Relaxed structures from a DFT study of Cl substituting for Si at the coincidence interface of tetragonal WSi2(110) with Ta-terminated WC-type TaN(0001)

They can include metastable forms and reference structures, such as a clean host or a free molecule. Learned potentials proposed many of the starting structures, and made any amorphous part.

A slab (ClN27Si47Ta36W24), relaxed in r2SCAN with the first 30 atoms held:
135
Lattice="9.0291 0 0 4.4596 7.8509 0 0 0 35.37" pbc="T T F"
N 3.087 0.066 13.647
N 4.555 2.67 13.633
N 7.56 2.696 13.634
N 5.983 5.327 13.565
N 9.033 5.284 13.633
N 0.057 0.073 13.676
N 6.062 0.069 13.683
N 1.55 2.692 13.656
N 3.017 5.288 13.671
Ta 4.52 4.399 15.024
Ta 7.423 4.5 14.988
Ta 6.052 7.072 15.049
Ta 6.108 1.781 15.085
Ta 9.1 1.89 15.107
Ta 10.508 4.349 15.133
Ta 9.045 6.99 15.101
Ta 3.102 1.817 15.178
Ta 12.052 7.009 15.187
Si 5.632 5.585 17.247
Si 7.836 1.638 17.416
Si 10.167 2.918 17.395
Si 5.564 3.06 17.352
Si 10.132 5.704 17.4
Si 7.736 6.951 17.38
W 1.064 0.369 17.514
W 5.571 0.404 17.495
W 7.966 4.25 17.503
W 3.317 4.338 17.486
Si 3.318 1.665 17.698
Si 12.384 6.914 17.69
Cl 0.056 0.075 4.731
Ta 3.076 1.831 6.516
Ta 6.027 1.83 6.514
Ta 9.066 1.894 6.495
Ta 4.533 4.396 6.511
Ta 7.546 4.432 6.511
Ta 10.554 4.433 6.519
Ta 6.09 7.009 6.491
Ta 9.033 7.047 6.517
Ta 11.973 7.01 6.497
N 0.047 0.07 7.921
N 3.066 0.065 7.97
N 6.064 0.064 7.973
N 1.535 2.693 7.974
N 4.545 2.684 7.976
N 7.556 2.691 7.968
N 3.013 5.301 7.971
N 6.038 5.3 7.963
N 9.044 5.304 7.978
Ta 6.016 7.05 9.345
Ta 3.042 1.81 9.366
Ta 6.059 1.809 9.362
Ta 9.066 1.811 9.354
Ta 4.53 4.435 9.354
Ta 7.545 4.431 9.357
Ta 10.55 4.431 9.372
Ta 9.03 7.045 9.369
Ta 12.039 7.049 9.358
N 0.042 0.069 10.796
N 3.059 0.074 10.801
N 6.075 0.065 10.807
N 1.538 2.68 10.811
N 4.541 2.679 10.797
N 7.558 2.679 10.795
N 3.017 5.311 10.804
N 6.027 5.307 10.78
N 9.045 5.303 10.801
Ta 3.053 1.81 12.246
Ta 6.063 1.811 12.228
Ta 9.066 1.81 12.238
Ta 4.524 4.433 12.205
Ta 7.534 4.431 12.2
Ta 10.551 4.431 12.243
Ta 9.033 7.042 12.234
Ta 6.013 7.054 12.21
Ta 12.039 7.049 12.253
Si 6.733 1.041 19.738
W 4.486 2.36 19.748
Si 2.208 3.659 19.739
Si 6.738 3.658 19.701
Si 4.468 4.963 19.726
Si 8.976 4.957 19.729
W 6.712 6.263 19.735
Si 8.946 7.577 19.742
Si 2.204 1.022 19.798
W 8.994 2.334 19.751
W 11.207 6.269 19.76
Si 4.455 7.581 19.8
W 1.104 0.377 22.024
W 5.615 0.381 22.012
Si 3.361 1.697 22.026
Si 7.871 1.697 22.016
Si 5.603 2.999 22.029
Si 10.104 2.996 22.019
W 3.335 4.31 22.009
W 7.85 4.307 22.007
Si 5.593 5.614 22.018
Si 10.098 5.616 22.04
Si 7.82 6.913 22.013
Si 12.333 6.918 22.033
Si 2.221 1.03 24.309
Si 6.744 1.034 24.299
W 4.481 2.346 24.264
W 8.986 2.35 24.273
Si 2.212 3.654 24.292
Si 6.733 3.656 24.293
Si 4.459 4.961 24.298
Si 8.967 4.957 24.301
W 6.71 6.261 24.273
W 11.225 6.27 24.288
Si 4.443 7.578 24.3
Si 8.956 7.578 24.292
W 1.129 0.395 26.485
W 5.614 0.385 26.518
W 3.337 4.299 26.518
W 7.851 4.307 26.532
Si 3.347 1.685 26.56
Si 7.889 1.659 26.613
Si 5.607 3.001 26.558
Si 10.106 2.99 26.589
Si 5.568 5.647 26.613
Si 10.112 5.623 26.595
Si 7.82 6.917 26.589
Si 12.359 6.931 26.622
W 4.459 2.332 28.665
W 8.972 2.343 28.736
W 6.697 6.251 28.736
W 11.234 6.276 28.728
Si 2.177 1.004 28.841
Si 2.255 3.643 28.84
Si 6.706 3.64 28.838
Si 8.95 4.947 28.832
Si 8.969 7.619 28.84
Si 6.674 1.049 28.871
Si 4.437 4.893 28.871

A slab (ClN27Si47Ta36W24), relaxed in r2SCAN with the first 30 atoms held:
135
Lattice="9.0291 0 0 4.4596 7.8509 0 0 0 35.37" pbc="T T F"
N 3.087 0.066 13.647
N 4.555 2.67 13.633
N 7.56 2.696 13.634
N 5.983 5.327 13.565
N 9.033 5.284 13.633
N 0.057 0.073 13.676
N 6.062 0.069 13.683
N 1.55 2.692 13.656
N 3.017 5.288 13.671
Ta 4.52 4.399 15.024
Ta 7.423 4.5 14.988
Ta 6.052 7.072 15.049
Ta 6.108 1.781 15.085
Ta 9.1 1.89 15.107
Ta 10.508 4.349 15.133
Ta 9.045 6.99 15.101
Ta 3.102 1.817 15.178
Ta 12.052 7.009 15.187
Si 5.632 5.585 17.247
Si 7.836 1.638 17.416
Si 10.167 2.918 17.395
Si 5.564 3.06 17.352
Si 10.132 5.704 17.4
Si 7.736 6.951 17.38
W 1.064 0.369 17.514
W 5.571 0.404 17.495
W 7.966 4.25 17.503
W 3.317 4.338 17.486
Si 3.318 1.665 17.698
Si 12.384 6.914 17.69
Ta 3.048 1.815 6.507
Ta 6.058 1.813 6.505
Ta 9.068 1.814 6.508
Ta 4.533 4.432 6.502
Ta 7.545 4.431 6.5
Ta 10.555 4.432 6.508
Ta 9.032 7.049 6.506
Ta 12.04 7.049 6.509
Ta 6.021 7.05 6.503
N 0.047 0.07 7.974
N 3.06 0.07 7.971
N 6.07 0.068 7.974
N 1.536 2.686 7.975
N 4.545 2.684 7.97
N 7.556 2.684 7.97
N 3.02 5.305 7.973
N 6.031 5.304 7.964
N 9.044 5.304 7.97
Ta 7.542 4.43 9.348
Ta 3.046 1.812 9.363
Ta 6.055 1.812 9.359
Ta 9.066 1.813 9.363
Ta 4.53 4.43 9.351
Ta 10.552 4.43 9.363
Ta 6.018 7.049 9.354
Ta 9.03 7.048 9.361
Ta 12.037 7.048 9.368
N 0.042 0.069 10.807
N 3.061 0.074 10.802
N 6.072 0.065 10.808
N 1.539 2.682 10.812
N 4.541 2.679 10.798
N 7.556 2.681 10.795
N 3.016 5.309 10.805
N 6.028 5.305 10.781
N 9.045 5.303 10.796
Ta 3.053 1.81 12.245
Ta 6.063 1.812 12.227
Ta 9.066 1.81 12.241
Ta 4.524 4.433 12.204
Ta 7.535 4.431 12.198
Ta 10.55 4.431 12.241
Ta 9.032 7.042 12.232
Ta 6.013 7.054 12.212
Ta 12.038 7.048 12.255
Si 6.733 1.042 19.737
W 4.486 2.36 19.748
Si 2.208 3.659 19.738
Si 6.738 3.658 19.702
Si 4.468 4.963 19.725
Si 8.976 4.957 19.729
W 6.712 6.263 19.732
Si 8.947 7.577 19.742
Si 2.204 1.022 19.798
W 8.994 2.334 19.752
W 11.207 6.269 19.761
Si 4.455 7.581 19.8
W 1.105 0.376 22.023
W 5.616 0.382 22.013
Si 3.361 1.697 22.024
Si 7.873 1.699 22.018
Si 5.603 3 22.027
Si 10.103 2.995 22.021
W 3.334 4.31 22.008
W 7.848 4.309 22.006
Si 5.594 5.615 22.017
Si 10.099 5.617 22.038
Si 7.82 6.912 22.012
Si 12.334 6.919 22.032
Si 2.217 1.028 24.314
Si 6.748 1.036 24.306
W 4.48 2.346 24.263
W 8.988 2.348 24.269
Si 2.21 3.653 24.291
Si 6.735 3.654 24.292
Si 4.459 4.962 24.293
Si 8.968 4.954 24.296
W 6.709 6.262 24.275
W 11.227 6.271 24.29
Si 4.444 7.582 24.299
Si 8.957 7.578 24.283
W 1.12 0.404 26.504
W 5.616 0.385 26.517
Si 3.353 1.686 26.544
Si 5.605 2.996 26.549
W 3.338 4.294 26.515
W 7.855 4.295 26.532
Si 10.103 2.991 26.606
Si 5.565 5.644 26.605
Si 10.11 5.62 26.58
Si 7.825 6.915 26.578
Si 12.356 6.926 26.627
Si 7.897 1.667 26.656
W 4.462 2.321 28.659
W 6.721 6.221 28.721
W 11.217 6.258 28.719
Si 2.25 0.95 28.76
Si 6.675 0.987 28.849
Si 6.681 3.649 28.805
Si 2.282 3.67 28.808
Si 8.951 4.962 28.811
W 8.975 2.408 28.913
Si 4.44 4.911 28.876
Si 8.974 7.592 28.86
Cl 9.079 2.152 31.218
